Relaxed surfaces of Ta27WN40Si8Zn (R3m)

Miller indices refer to the conventional cell with roughly a = 5.9 Å, c = 83.6 Å. A slab's termination, or an adsorbate's site, needn't be the most stable one. Unless it was free, the lattice is the bulk crystal's, which may come from another functional.

A (0001) slab (80 N, 16 Si, 54 Ta, 2 W and 2 Zn atoms), relaxed in r2SCAN with the first 112 atoms held:
154
Lattice="5.8717 0 0 0 10.1701 0 0 0 42.8119" pbc="T T F"
N 0 1.678 11.665
N 2.936 1.695 11.667
N 1.483 4.246 11.665
N 4.389 4.246 11.665
N 0 6.78 11.667
N 2.936 6.763 11.665
N 1.453 9.331 11.665
N 4.418 9.331 11.665
Ta 1.471 0.849 12.946
Ta 4.401 0.849 12.946
Ta 0 3.39 12.938
Ta 2.936 3.387 12.946
Ta 1.465 5.934 12.946
Ta 4.406 5.934 12.946
Ta 0 8.472 12.946
Ta 2.936 8.475 12.938
N 0 1.696 14.408
N 2.936 1.695 14.41
N 1.467 4.237 14.408
N 4.405 4.237 14.408
N 0 6.78 14.41
N 2.936 6.781 14.408
N 1.469 9.322 14.408
N 4.403 9.322 14.408
Ta 1.468 0.848 15.826
Ta 4.404 0.848 15.826
Ta 0 3.39 15.824
Ta 2.936 3.39 15.826
Ta 1.468 5.933 15.826
Ta 4.404 5.933 15.826
Ta 0 8.475 15.826
Ta 2.936 8.475 15.824
N 0 1.695 17.281
N 2.936 1.695 17.281
N 1.468 4.237 17.281
N 4.404 4.237 17.281
N 0 6.78 17.281
N 2.936 6.78 17.281
N 1.468 9.322 17.281
N 4.404 9.322 17.281
Ta 1.468 0.847 18.715
Ta 4.404 0.847 18.715
Ta 0 3.39 18.715
Ta 2.936 3.39 18.715
Ta 1.468 5.933 18.715
Ta 4.404 5.933 18.715
Ta 0 8.475 18.715
Ta 2.936 8.475 18.715
N 0 1.695 20.164
N 2.936 1.695 20.164
N 1.468 4.238 20.164
N 4.404 4.238 20.164
N 0 6.78 20.164
N 2.936 6.78 20.164
N 1.468 9.323 20.164
N 4.404 9.323 20.164
Ta 1.468 0.848 21.599
Ta 4.404 0.848 21.599
Ta 0 3.39 21.599
Ta 2.936 3.39 21.599
Ta 1.468 5.933 21.599
Ta 4.404 5.933 21.599
Ta 0 8.475 21.599
Ta 2.936 8.475 21.599
N 0 1.695 23.047
N 2.936 1.695 23.048
N 1.468 4.238 23.047
N 4.404 4.238 23.047
N 0 6.78 23.048
N 2.936 6.78 23.047
N 1.468 9.323 23.047
N 4.404 9.323 23.047
Ta 1.468 0.847 24.485
Ta 4.404 0.847 24.485
Ta 0 3.39 24.484
Ta 2.936 3.39 24.485
Ta 1.468 5.932 24.485
Ta 4.404 5.932 24.485
Ta 0 8.475 24.485
Ta 2.936 8.475 24.484
N 0 1.696 25.932
N 2.936 1.695 25.93
N 1.467 4.237 25.932
N 4.405 4.237 25.932
N 0 6.78 25.93
N 2.936 6.781 25.932
N 1.469 9.322 25.932
N 4.403 9.322 25.932
Ta 1.472 0.85 27.371
Ta 4.4 0.85 27.371
Ta 0 3.39 27.37
Ta 2.936 3.386 27.371
Ta 1.464 5.935 27.371
Ta 4.408 5.935 27.371
Ta 0 8.471 27.371
Ta 2.936 8.475 27.37
N 0 1.694 28.811
N 2.936 1.695 28.809
N 1.469 4.238 28.811
N 4.403 4.238 28.811
N 0 6.78 28.809
N 2.936 6.779 28.811
N 1.467 9.323 28.811
N 4.405 9.323 28.811
W 0 3.39 30.212
W 2.936 8.475 30.212
Ta 1.466 0.847 30.253
Ta 4.405 0.847 30.253
Ta 2.936 3.392 30.253
Ta 1.469 5.932 30.253
Ta 4.402 5.932 30.253
Ta 0 8.477 30.253
Zn 0 1.805 5.989
N 0 0 9.442
N 2.936 5.085 9.441
N 2.936 0 9.451
N 1.468 2.543 9.453
N 4.404 2.543 9.453
N 0 5.085 9.451
N 1.468 7.628 9.451
N 4.404 7.628 9.451
Si 0 1.693 9.93
Si 2.936 1.695 9.932
Si 1.47 4.239 9.93
Si 4.402 4.239 9.93
Si 0 6.78 9.932
Si 2.936 6.778 9.93
Si 1.467 9.323 9.93
Si 4.405 9.323 9.93
N 0 1.712 31.485
N 2.936 1.695 31.498
N 1.453 4.229 31.485
N 4.419 4.229 31.485
N 0 6.78 31.498
N 2.936 6.797 31.485
N 1.483 9.314 31.485
N 4.389 9.314 31.485
Si 0 1.699 33.225
Si 2.936 1.694 33.232
Si 1.464 4.235 33.225
Si 4.408 4.235 33.225
Si 0 6.781 33.232
Si 2.936 6.785 33.225
Si 1.472 9.32 33.225
Si 4.4 9.32 33.225
N 0 0 33.686
N 1.467 2.543 33.712
N 4.405 2.543 33.712
N 0 5.084 33.713
N 2.936 5.085 33.686
N 1.469 7.628 33.714
N 4.403 7.628 33.714
N 2.936 10.169 33.714
Zn 0 3.3 37.197

A (0001) slab (40 N, 8 Si, 27 Ta, 1 W and 1 Zn atoms), relaxed in r2SCAN with the first 52 atoms held:
77
Lattice="5.8717 0 0 -2.9359 5.085 0 0 0 41.2758" pbc="T T F"
N 0 1.678 11.665
N 2.936 1.695 11.667
N -1.483 4.246 11.665
N 1.483 4.246 11.665
Ta 1.471 0.849 12.946
Ta 4.401 0.849 12.946
Ta 0 3.39 12.938
Ta 2.936 3.387 12.946
N 0 1.696 14.408
N 2.936 1.695 14.41
N -1.467 4.237 14.408
N 1.467 4.237 14.408
Ta 1.468 0.848 15.826
Ta 4.404 0.848 15.826
Ta 0 3.39 15.824
Ta 2.936 3.39 15.826
N 0 1.695 17.281
N 2.936 1.695 17.281
N -1.468 4.237 17.281
N 1.468 4.237 17.281
Ta 1.468 0.847 18.715
Ta 4.404 0.847 18.715
Ta 0 3.39 18.715
Ta 2.936 3.39 18.715
N 0 1.695 20.164
N 2.936 1.695 20.164
N -1.468 4.238 20.164
N 1.468 4.238 20.164
Ta 1.468 0.848 21.599
Ta 4.404 0.848 21.599
Ta 0 3.39 21.599
Ta 2.936 3.39 21.599
N 0 1.695 23.047
N 2.936 1.695 23.048
N -1.468 4.238 23.047
N 1.468 4.238 23.047
Ta 1.468 0.847 24.485
Ta 4.404 0.847 24.485
Ta 0 3.39 24.484
Ta 2.936 3.39 24.485
N 0 1.696 25.932
N 2.936 1.695 25.93
N -1.467 4.237 25.932
N 1.467 4.237 25.932
Ta 1.472 0.85 27.371
Ta 4.4 0.85 27.371
Ta 0 3.39 27.37
Ta 2.936 3.386 27.371
N 0 1.694 28.811
N 2.936 1.695 28.809
N -1.469 4.238 28.811
N 1.469 4.238 28.811
Zn 0 0 5.875
N 0 0 9.445
N 2.936 0 9.451
N -1.468 2.543 9.451
N 1.468 2.543 9.451
Si 0 1.694 9.93
Si 2.936 1.695 9.933
Si -1.469 4.238 9.93
Si 1.469 4.238 9.93
W 0 3.39 30.232
Ta 1.469 0.848 30.263
Ta 4.403 0.848 30.263
Ta 2.936 3.389 30.263
N 0 1.711 31.497
N 2.936 1.695 31.509
N -1.454 4.23 31.497
N 1.454 4.23 31.497
Si 0 1.699 33.237
Si 2.936 1.695 33.243
Si -1.464 4.235 33.237
Si 1.464 4.235 33.237
N 0 0 33.698
N -1.467 2.543 33.724
N 1.467 2.543 33.724
N 0 5.084 33.724

A (10-11) slab (120 N, 24 Si, 81 Ta, 3 W and 3 Zn atoms), relaxed in r2SCAN with the first 107 atoms held:
231
Lattice="5.8717 0 0 -2.9359 27.9633 0 0 0 30.5378" pbc="T T F"
N 0 23.757 11.829
N 2.936 23.757 11.829
Ta 1.466 8.794 11.89
Ta 4.405 8.794 11.89
N 0 20.891 12.003
N 2.936 20.889 12.002
Ta 1.472 5.917 12.061
Ta 4.4 5.917 12.061
Ta 1.468 3.036 12.239
Ta 4.404 3.036 12.239
Si 2.936 16.481 12.222
N 0 18.153 12.169
N 2.936 18.152 12.186
Si 0 16.469 12.272
Ta 1.468 0.155 12.413
Ta 4.404 0.155 12.413
N 0 12.287 12.526
N 2.936 12.414 12.575
Ta -1.468 25.24 12.588
Ta 1.468 25.24 12.588
Ta -1.468 22.356 12.763
Ta 1.468 22.356 12.763
Ta -1.465 19.482 12.936
Ta 1.465 19.482 12.936
Si 1.448 11.791 13.393
Si 4.424 11.791 13.393
N 1.496 10.133 13.522
N 4.376 10.133 13.522
N 1.467 7.457 13.668
N 4.405 7.457 13.668
N 1.469 4.583 13.843
N 4.403 4.583 13.843
N 1.468 1.703 14.017
N 4.404 1.703 14.017
N 0 16.005 13.999
N 2.936 15.963 14.001
Zn 2.936 14.047 14.117
N -1.468 26.789 14.192
N 1.468 26.789 14.192
Ta 0 8.948 14.425
W 2.936 8.906 14.429
N -1.468 23.911 14.367
N 1.468 23.911 14.367
N -1.467 21.044 14.542
N 1.467 21.044 14.542
Ta 0 6.071 14.606
Ta 2.936 6.07 14.601
N -1.483 18.305 14.699
N 1.483 18.305 14.699
Ta 0 3.19 14.776
Ta 2.936 3.189 14.776
Si -1.425 16.64 14.833
Si 1.425 16.64 14.833
Ta 0 0.31 14.951
Ta 2.936 0.309 14.951
N 1.518 12.563 15.027
N 4.354 12.563 15.027
Ta 0 25.393 15.126
Ta 2.936 25.394 15.126
Ta 0 22.509 15.301
Ta 2.936 22.51 15.301
Ta 0 19.628 15.476
Ta 2.936 19.636 15.479
Si 0 12.092 15.934
N 2.936 10.285 16.011
N 0 10.402 16.036
Si 2.936 11.948 15.966
N 0 7.609 16.206
N 2.936 7.611 16.207
N 0 4.735 16.381
N 2.936 4.737 16.379
N -1.467 16.159 16.536
N 1.467 16.159 16.536
N 0 1.858 16.555
N 2.936 1.857 16.555
N 0 26.943 16.73
N 2.936 26.943 16.73
N 0 24.065 16.905
N 2.936 24.065 16.905
Ta 1.469 9.102 16.965
Ta 4.402 9.102 16.965
Ta 1.464 6.225 17.137
Ta 4.408 6.225 17.137
N 0 21.198 17.078
N 2.936 21.199 17.079
N 2.936 18.461 17.245
Ta 1.468 3.344 17.314
Ta 4.404 3.344 17.314
Si 0 16.79 17.298
Si 2.936 16.777 17.347
N 0 18.46 17.262
Ta 1.468 0.464 17.489
Ta 4.404 0.464 17.489
N 2.936 12.596 17.601
N 0 12.722 17.651
Ta -1.468 25.548 17.664
Ta 1.468 25.548 17.664
Ta -1.468 22.664 17.839
Ta 1.468 22.664 17.839
Ta -1.471 19.79 18.012
Ta 1.471 19.79 18.012
Si 1.488 12.1 18.469
Si 4.384 12.1 18.469
N 1.44 10.442 18.597
N 4.432 10.442 18.597
N 1.469 7.765 18.743
N 4.403 7.765 18.743
N 2.936 12.036 7.658
N 0 12.189 7.716
Si 1.49 11.557 8.282
Si 4.381 11.557 8.282
Zn 0 13.967 8.277
N 1.404 9.787 8.463
N 4.467 9.787 8.463
N 1.459 7.143 8.796
N 4.413 7.143 8.796
N 1.468 4.276 8.971
N 4.404 4.276 8.971
N 1.468 1.395 9.137
N 4.404 1.395 9.137
N 0 15.592 9.125
N 2.936 15.572 9.141
W 0 8.643 9.244
Ta 2.936 8.645 9.206
N -1.468 26.466 9.312
N 1.468 26.466 9.312
Ta 0 5.767 9.48
Ta 2.936 5.755 9.489
N -1.466 23.574 9.493
N 1.466 23.574 9.493
Ta 0 2.87 9.642
Ta 2.936 2.869 9.641
N -1.472 17.958 9.643
N 1.472 17.958 9.643
Si -1.504 16.156 9.722
Si 1.504 16.156 9.722
N -1.47 20.68 9.676
N 1.47 20.68 9.676
Ta 0 27.95 9.822
Ta 2.936 27.95 9.821
Ta 0 25.059 9.989
Ta 2.936 25.06 9.989
N 1.459 12.131 10.063
N 4.413 12.131 10.063
Ta 0 19.173 10.183
Ta 2.936 19.221 10.196
Ta 0 22.166 10.193
Ta 2.936 22.172 10.195
Si 0 11.69 10.837
Si 2.936 11.737 10.82
N 0 9.925 10.895
N 2.936 9.97 10.948
N 2.936 7.286 11.146
N 0 7.278 11.155
N 0 4.421 11.32
N 2.936 4.421 11.316
N 0 1.544 11.488
N 2.936 1.543 11.488
N -1.462 15.911 11.545
N 1.462 15.911 11.545
N 0 26.624 11.664
N 2.936 26.624 11.664
N 1.466 4.887 18.92
N 4.405 4.887 18.92
N 1.469 2.011 19.095
N 4.403 2.011 19.095
N 0 16.292 19.077
N 2.936 16.375 19.073
N -1.468 27.103 19.269
N 1.468 27.103 19.269
Zn 0 14.309 19.418
N -1.467 24.232 19.445
N 1.467 24.232 19.445
W 0 9.213 19.506
Ta 2.936 9.252 19.505
N -1.469 21.363 19.643
N 1.469 21.363 19.643
Ta 0 6.369 19.685
Ta 2.936 6.374 19.676
N -1.453 18.671 19.813
N 1.453 18.671 19.813
Ta 0 3.497 19.854
Ta 2.936 3.499 19.864
Si -1.511 16.976 19.895
Si 1.511 16.976 19.895
Ta 0 0.63 20.032
Ta 2.936 0.63 20.031
N 1.415 12.828 20.048
N 4.457 12.828 20.048
Ta 0 25.727 20.212
Ta 2.936 25.726 20.204
Ta 0 22.855 20.378
Ta 2.936 22.859 20.388
Ta 0 19.99 20.617
Ta 2.936 19.982 20.593
N 0 10.572 21.172
Si 0 12.361 21.245
Si 2.936 12.541 21.178
N 0 7.87 21.287
N 2.936 7.894 21.262
N 2.936 10.663 21.339
N 0 5.034 21.429
N 2.936 5.03 21.426
N 0 2.16 21.606
N 2.936 2.168 21.615
N -1.461 16.592 21.589
N 1.461 16.592 21.589
N 0 27.272 21.788
N 2.936 27.277 21.78
Ta 1.439 9.341 21.97
Ta 4.432 9.341 21.97
N 0 24.417 21.954
N 2.936 24.411 21.963
Ta 1.508 6.498 22.21
Ta 4.363 6.498 22.21
Si 0 17.253 22.159
N 0 21.588 22.182
N 2.936 21.605 22.17
Ta 1.44 3.646 22.397
Ta 4.432 3.646 22.397
Ta 1.481 0.794 22.564
Ta 4.391 0.794 22.564
N 2.936 18.84 22.587
Si 2.936 16.99 22.705
N 0 18.84 22.734
Ta -1.493 25.909 22.745
Ta 1.493 25.909 22.745
Ta -1.428 23.072 22.912
Ta 1.428 23.072 22.912
Ta -1.541 20.245 23.085
Ta 1.541 20.245 23.085

A (01-12) slab (120 N, 24 Si, 81 Ta, 3 W and 3 Zn atoms), relaxed in r2SCAN with the first 126 atoms held:
231
Lattice="5.8717 0 0 0 28.117 0 0 0 31.6023" pbc="T T F"
N 0 20.164 11.654
N 2.936 20.162 11.653
W 2.936 7.938 11.877
Ta 0 7.979 11.88
N 0 23.014 12.001
N 2.936 23.014 12
Ta 1.465 18.609 12.318
Ta 4.406 18.609 12.318
N 0 25.876 12.348
N 2.936 25.876 12.348
Zn 2.936 13.05 12.498
N 0 0.622 12.696
N 2.936 0.621 12.696
N 0 14.997 12.735
N 2.936 14.956 12.729
Ta 1.468 21.467 12.666
Ta 4.404 21.467 12.666
N 0 3.483 13.043
N 2.936 3.485 13.042
Ta 1.468 24.335 13.015
Ta 4.404 24.335 13.015
N 1.518 11.427 13.126
N 4.354 11.427 13.126
N 0 6.341 13.391
N 2.936 6.343 13.392
Ta 1.468 27.199 13.363
Ta 4.404 27.199 13.363
Ta 1.468 1.946 13.711
Ta 4.404 1.946 13.711
N 2.936 9.008 13.682
N 0 9.119 13.728
Si 1.425 15.472 13.67
Si 4.446 15.472 13.67
N 1.483 17.133 13.839
N 4.389 17.133 13.839
Si 2.936 10.652 13.937
Si 0 10.8 13.932
Ta 1.464 4.812 14.056
Ta 4.408 4.812 14.056
N 1.467 19.856 14.179
N 4.405 19.856 14.179
Ta 1.469 7.672 14.407
Ta 4.402 7.672 14.407
N 1.468 22.707 14.525
N 4.404 22.707 14.525
Ta 0 18.294 14.842
Ta 2.936 18.302 14.846
N 1.468 25.57 14.872
N 4.404 25.57 14.872
N 1.468 0.315 15.22
N 4.404 0.315 15.22
Ta 0 21.159 15.19
Ta 2.936 21.161 15.191
N 1.467 14.691 15.258
N 4.404 14.691 15.258
Ta 0 24.028 15.539
Ta 2.936 24.029 15.539
N 1.467 3.178 15.568
N 4.405 3.178 15.568
N 2.936 10.994 15.663
N 0 11.11 15.735
N 1.469 6.036 15.914
N 4.403 6.036 15.914
Ta 0 26.892 15.887
Ta 2.936 26.892 15.887
Si 0 15.174 16.121
Ta 0 1.639 16.234
Ta 2.936 1.64 16.234
Si 2.936 15.152 16.168
N 1.44 8.696 16.254
N 4.432 8.696 16.254
Si 1.488 10.35 16.427
Si 4.384 10.35 16.427
N 0 16.824 16.388
N 2.936 16.828 16.372
Ta 0 4.504 16.582
Ta 2.936 4.504 16.587
N 0 19.549 16.701
N 2.936 19.551 16.702
W 0 7.325 16.925
Ta 2.936 7.366 16.928
N 0 22.401 17.048
N 2.936 22.401 17.049
Ta 1.471 17.996 17.366
Ta 4.401 17.996 17.366
N 0 25.263 17.396
N 2.936 25.263 17.396
Zn 0 12.437 17.546
N 0 0.008 17.744
N 2.936 0.008 17.744
Ta 1.468 20.854 17.714
Ta 4.404 20.854 17.714
N 0 14.343 17.777
N 2.936 14.384 17.783
N 0 2.872 18.09
N 2.936 2.87 18.091
Ta 1.468 23.722 18.063
Ta 4.404 23.722 18.063
N 1.418 10.814 18.174
N 4.453 10.814 18.174
N 0 5.73 18.44
N 2.936 5.728 18.439
Ta 1.468 26.586 18.411
Ta 4.404 26.586 18.411
N 0 8.395 18.73
Si 1.51 14.858 18.718
Si 4.361 14.858 18.718
Ta 1.468 1.333 18.759
Ta 4.404 1.333 18.759
N 2.936 8.506 18.776
N 1.453 16.52 18.887
N 4.418 16.52 18.887
Si 0 10.039 18.985
Si 2.936 10.187 18.98
Ta 1.472 4.199 19.104
Ta 4.4 4.199 19.104
N 1.469 19.242 19.227
N 4.403 19.242 19.227
Ta 1.466 7.059 19.455
Ta 4.405 7.059 19.455
N 1.468 22.094 19.573
N 4.404 22.094 19.573
Ta 0 17.689 19.894
Ta 2.936 17.681 19.89
N 1.468 24.957 19.92
N 4.404 24.957 19.92
Zn 0 13.446 7.87
N 0 15.328 7.902
N 2.936 15.365 7.883
N 1.389 11.953 8.263
N 4.482 11.953 8.263
Si 1.502 15.885 8.499
Si 4.37 15.885 8.499
N 0 9.402 8.649
Si 2.936 11.46 8.741
N 1.466 17.676 8.671
N 4.406 17.676 8.671
N 2.936 9.641 8.82
Si 0 11.158 8.828
N 1.469 20.33 9.311
N 4.403 20.33 9.311
Ta 0 18.775 9.449
Ta 1.509 8.368 9.451
Ta 4.363 8.368 9.451
Ta 2.936 18.8 9.452
N 1.467 23.227 9.666
N 4.404 23.227 9.666
N 1.468 26.12 10.006
N 4.404 26.12 10.006
Ta 0 21.722 10.11
Ta 2.936 21.724 10.112
N 1.462 15.359 10.294
N 4.409 15.359 10.294
N 1.468 0.891 10.358
N 4.404 0.891 10.358
Ta 0 24.606 10.426
Ta 2.936 24.607 10.426
N 0 11.514 10.649
N 1.468 3.778 10.704
N 4.404 3.778 10.704
N 1.477 6.696 10.835
N 4.395 6.696 10.835
N 2.936 11.718 10.756
Ta 0 27.48 10.781
Ta 2.936 27.48 10.781
Si 2.936 15.8 11.025
Ta 0 2.224 11.131
Ta 2.936 2.223 11.133
Si 0 15.765 11.089
N 1.504 9.312 11.213
N 4.367 9.312 11.213
N 0 17.557 11.176
N 2.936 17.558 11.177
Si 1.46 11.011 11.364
Si 4.411 11.011 11.364
Ta 0 5.088 11.466
Ta 2.936 5.091 11.456
Ta 0 20.565 20.239
Ta 2.936 20.565 20.241
N 1.465 14.17 20.293
N 4.407 14.17 20.293
N 1.468 27.806 20.267
N 4.403 27.806 20.267
N 1.468 2.529 20.595
N 4.403 2.529 20.595
Ta 0 23.423 20.6
Ta 2.936 23.425 20.589
N 0 10.326 20.665
N 2.936 10.414 20.679
N 1.449 5.385 20.942
N 4.423 5.385 20.942
Ta 0 26.278 20.936
Ta 2.936 26.277 20.952
Ta 0 1.003 21.282
Ta 2.936 1.004 21.281
Si 0 14.482 21.262
Si 2.936 14.407 21.354
N 1.499 8.041 21.532
N 4.373 8.041 21.532
Ta 0 3.831 21.596
Ta 2.936 3.844 21.571
Si 1.478 9.853 21.589
Si 4.394 9.853 21.589
N 0 16.208 21.731
N 2.936 16.205 21.675
N 0 18.986 21.754
N 2.936 18.997 21.755
W 2.936 6.644 21.914
Ta 0 6.642 22
N 0 21.808 22.079
N 2.936 21.803 22.071
Ta 1.495 17.484 22.369
Ta 4.377 17.484 22.369
N 0 24.656 22.42
N 2.936 24.663 22.425
Ta 1.451 20.301 22.757
Ta 4.421 20.301 22.757
N 0 27.519 22.77
N 2.936 27.52 22.783
N 0 2.248 23.132
N 2.936 2.254 23.118
Ta 1.502 23.141 23.121
Ta 4.37 23.141 23.121
N 0 4.978 23.426
N 2.936 5.009 23.366
Ta 1.428 25.975 23.469
Ta 4.444 25.975 23.469
Ta 1.47 0.731 23.789
Ta 4.401 0.731 23.789
Ta 1.498 3.67 23.986
Ta 4.373 3.67 23.986

A (01-12) slab (120 N, 24 Si, 81 Ta, 3 W and 3 Zn atoms), relaxed in r2SCAN with the first 126 atoms held:
231
Lattice="5.8717 0 0 0 28.117 0 0 0 31.714" pbc="T T F"
N 1.468 22.707 11.765
N 4.404 22.707 11.765
Ta 0 18.294 12.082
Ta 2.936 18.302 12.086
N 1.468 25.57 12.112
N 4.404 25.57 12.112
Ta 0 21.159 12.43
Ta 2.936 21.161 12.43
N 1.468 0.315 12.46
N 4.404 0.315 12.46
N 1.467 14.691 12.498
N 4.404 14.691 12.498
N 1.467 3.178 12.808
N 4.405 3.178 12.808
Ta 0 24.028 12.779
Ta 2.936 24.029 12.779
N 2.936 10.994 12.903
N 0 11.11 12.975
Ta 0 26.892 13.126
Ta 2.936 26.892 13.126
N 1.469 6.036 13.154
N 4.403 6.036 13.154
Si 0 15.174 13.361
Si 2.936 15.152 13.408
Ta 0 1.639 13.474
Ta 2.936 1.64 13.474
N 1.44 8.696 13.494
N 4.432 8.696 13.494
N 0 16.824 13.628
N 2.936 16.828 13.612
Si 1.488 10.35 13.667
Si 4.384 10.35 13.667
Ta 0 4.504 13.822
Ta 2.936 4.504 13.827
N 0 19.549 13.941
N 2.936 19.551 13.942
W 0 7.325 14.165
Ta 2.936 7.366 14.168
N 0 22.401 14.288
N 2.936 22.401 14.288
Ta 1.471 17.996 14.606
Ta 4.401 17.996 14.606
N 0 25.263 14.636
N 2.936 25.263 14.636
Zn 0 12.437 14.786
N 0 0.008 14.984
N 2.936 0.008 14.984
N 0 14.343 15.017
N 2.936 14.384 15.023
Ta 1.468 20.854 14.954
Ta 4.404 20.854 14.954
N 0 2.872 15.33
N 2.936 2.87 15.331
Ta 1.468 23.722 15.303
Ta 4.404 23.722 15.303
N 1.418 10.814 15.413
N 4.453 10.814 15.413
N 0 5.73 15.68
N 2.936 5.728 15.678
Ta 1.468 26.586 15.65
Ta 4.404 26.586 15.65
Ta 1.468 1.333 15.998
Ta 4.404 1.333 15.998
N 0 8.395 15.97
N 2.936 8.506 16.016
Si 1.51 14.858 15.958
Si 4.361 14.858 15.958
N 1.453 16.52 16.127
N 4.418 16.52 16.127
Si 0 10.039 16.225
Si 2.936 10.187 16.22
Ta 1.472 4.199 16.344
Ta 4.4 4.199 16.344
N 1.469 19.242 16.466
N 4.403 19.242 16.466
Ta 1.466 7.059 16.695
Ta 4.405 7.059 16.695
N 1.468 22.094 16.813
N 4.404 22.094 16.813
Ta 0 17.689 17.134
Ta 2.936 17.681 17.13
N 1.468 24.957 17.16
N 4.404 24.957 17.16
N 1.469 14.078 17.546
N 4.403 14.078 17.546
Ta 0 20.548 17.478
Ta 2.936 20.546 17.478
N 1.468 27.818 17.508
N 4.404 27.818 17.508
Ta 0 23.416 17.827
Ta 2.936 23.415 17.827
N 1.469 2.565 17.856
N 4.403 2.565 17.856
N 0 10.381 17.951
N 2.936 10.497 18.023
N 1.467 5.423 18.202
N 4.405 5.423 18.202
Ta 0 26.279 18.174
Ta 2.936 26.279 18.174
Si 2.936 14.561 18.409
Ta 0 1.026 18.522
Ta 2.936 1.026 18.522
N 1.496 8.083 18.542
N 4.376 8.083 18.542
Si 0 14.539 18.456
Si 1.448 9.736 18.715
Si 4.424 9.736 18.715
N 0 16.215 18.66
N 2.936 16.21 18.676
Ta 0 3.891 18.875
Ta 2.936 3.89 18.87
N 0 18.938 18.99
N 2.936 18.936 18.989
W 2.936 6.712 19.213
Ta 0 6.753 19.216
N 0 21.788 19.336
N 2.936 21.788 19.336
Ta 1.465 17.383 19.654
Ta 4.406 17.383 19.654
N 0 24.65 19.684
N 2.936 24.65 19.684
Zn 2.936 11.824 19.834
Ta 1.468 20.241 20.002
Ta 4.404 20.241 20.002
N 0 27.512 20.032
N 2.936 27.512 20.032
N 1.467 14.943 7.666
N 4.404 14.943 7.666
Si 2.936 15.473 8.155
Si 0 15.409 8.252
N 0 17.283 8.39
N 2.936 17.286 8.375
N 0 19.919 9.143
N 2.936 19.919 9.142
Ta 1.464 18.357 9.15
Ta 4.407 18.357 9.15
N 0 22.863 9.435
N 2.936 22.863 9.436
N 0 25.785 9.772
N 2.936 25.785 9.772
Ta 1.468 21.356 9.903
Ta 4.403 21.356 9.903
Zn 2.936 12.894 9.991
N 0 0.566 10.121
N 2.936 0.568 10.123
N 2.936 14.916 10.082
N 0 15.024 10.065
Ta 1.468 24.268 10.182
Ta 4.404 24.268 10.182
N 0 3.442 10.47
N 2.936 3.444 10.484
N 1.545 11.491 10.531
N 4.326 11.491 10.531
Ta 1.467 27.168 10.537
Ta 4.404 27.168 10.537
N 0 6.301 10.802
Ta 1.466 1.937 10.881
Ta 4.406 1.937 10.881
N 2.936 6.306 10.85
Si 1.451 15.419 10.862
Si 4.421 15.419 10.862
N 1.486 17.232 10.926
N 4.386 17.232 10.926
N 2.936 8.964 10.975
N 0 9.125 10.997
Si 0 10.921 10.991
Si 2.936 10.681 11.119
Ta 1.471 4.821 11.247
Ta 4.401 4.821 11.247
Ta 1.407 7.741 11.506
Ta 4.464 7.741 11.506
N 1.466 19.878 11.556
N 4.406 19.878 11.556
N 2.936 13.769 20.005
N 0 13.858 20.039
N 0 2.241 20.378
N 2.936 2.244 20.377
N 1.52 10.146 20.443
N 4.352 10.146 20.443
Ta 1.467 23.111 20.358
Ta 4.404 23.111 20.358
N 0 5.097 20.736
N 2.936 5.103 20.739
Ta 1.468 25.97 20.702
Ta 4.404 25.97 20.702
N 2.936 7.744 21.043
N 0 7.812 21.045
Ta 1.468 0.706 21.052
Ta 4.404 0.706 21.052
Si 1.404 14.088 21.145
Si 4.467 14.088 21.145
Si 2.936 9.418 21.312
Si 0 9.523 21.253
Ta 1.467 3.561 21.393
Ta 4.405 3.561 21.393
N 1.477 15.88 21.453
N 4.394 15.88 21.453
N 1.463 18.671 21.528
N 4.409 18.671 21.528
Ta 1.472 6.427 21.766
Ta 4.4 6.427 21.766
N 1.47 21.481 21.836
N 4.402 21.481 21.836
Ta 0 17.145 22.125
Ta 2.936 17.15 22.114
N 1.467 24.345 22.184
N 4.404 24.345 22.184
Ta 0 19.98 22.501
Ta 2.936 19.973 22.528
N 1.467 27.186 22.532
N 4.405 27.186 22.532
N 1.469 1.918 22.881
N 4.403 1.918 22.881
N 0 9.769 22.932
Ta 0 22.814 22.913
Ta 2.936 22.827 22.853
N 2.936 9.686 23.005
N 1.485 4.73 23.222
N 4.387 4.73 23.222
Ta 0 25.657 23.193
Ta 2.936 25.655 23.249
Ta 2.936 0.389 23.539
Ta 0 0.37 23.599
N 1.449 7.403 23.81
N 4.423 7.403 23.81
Ta 0 3.239 23.872
Si 1.416 9.203 23.885
Si 4.456 9.203 23.885
Ta 2.936 3.203 23.951
W 0 6 24.156
Ta 2.936 6.01 24.233
